Relaxed surfaces of MgGa2Se4 (I-4)

Miller indices refer to the conventional cell with roughly a = 5.7 Å, c = 10.8 Å. A slab's termination, or an adsorbate's site, needn't be the most stable one. Unless it was free, the lattice is the bulk crystal's, which may come from another functional.

A (100) slab (12 Ga, 6 Mg and 24 Se atoms), relaxed in r2SCAN+rVV10 with the first 18 atoms held:
42
Lattice="5.7142 0 0 0 10.7565 0 0 0 31.6831" pbc="T T F"
Se 1.399 6.838 12.874
Se 4.396 3.919 12.955
Se 4.175 9.297 13.014
Se 1.458 1.459 13.095
Ga 2.857 0 14.413
Mg 2.857 5.378 14.413
Ga 0 8.067 14.413
Se 4.256 1.459 15.731
Se 1.539 9.297 15.812
Se 1.318 3.919 15.871
Se 4.315 6.838 15.952
Mg 0 0 17.27
Ga 2.857 2.689 17.27
Ga 0 5.378 17.27
Se 1.399 6.838 18.588
Se 4.396 3.919 18.669
Se 4.175 9.297 18.728
Se 1.458 1.459 18.809
Se 1.199 6.597 6.989
Se 4.297 9.465 7.222
Ga 0.025 7.974 8.403
Mg 2.546 5.797 8.861
Ga 3.181 10.291 9.039
Se 4.219 1.47 9.973
Se 1.329 3.924 10.142
Se 1.405 9.247 10.094
Se 4.383 6.888 10.207
Ga 5.692 5.384 11.54
Mg 5.706 0.041 11.562
Ga 2.847 2.701 11.563
Ga 2.88 0.006 20.143
Mg 2.865 5.419 20.121
Ga 0.01 8.079 20.12
Se 4.188 1.51 21.476
Se 1.528 9.302 21.541
Se 1.452 3.868 21.589
Se 4.352 6.849 21.71
Ga 5.39 4.913 22.644
Mg 0.311 0.418 22.823
Ga 2.832 2.596 23.28
Se 4.275 4.087 24.461
Se 1.658 1.219 24.694
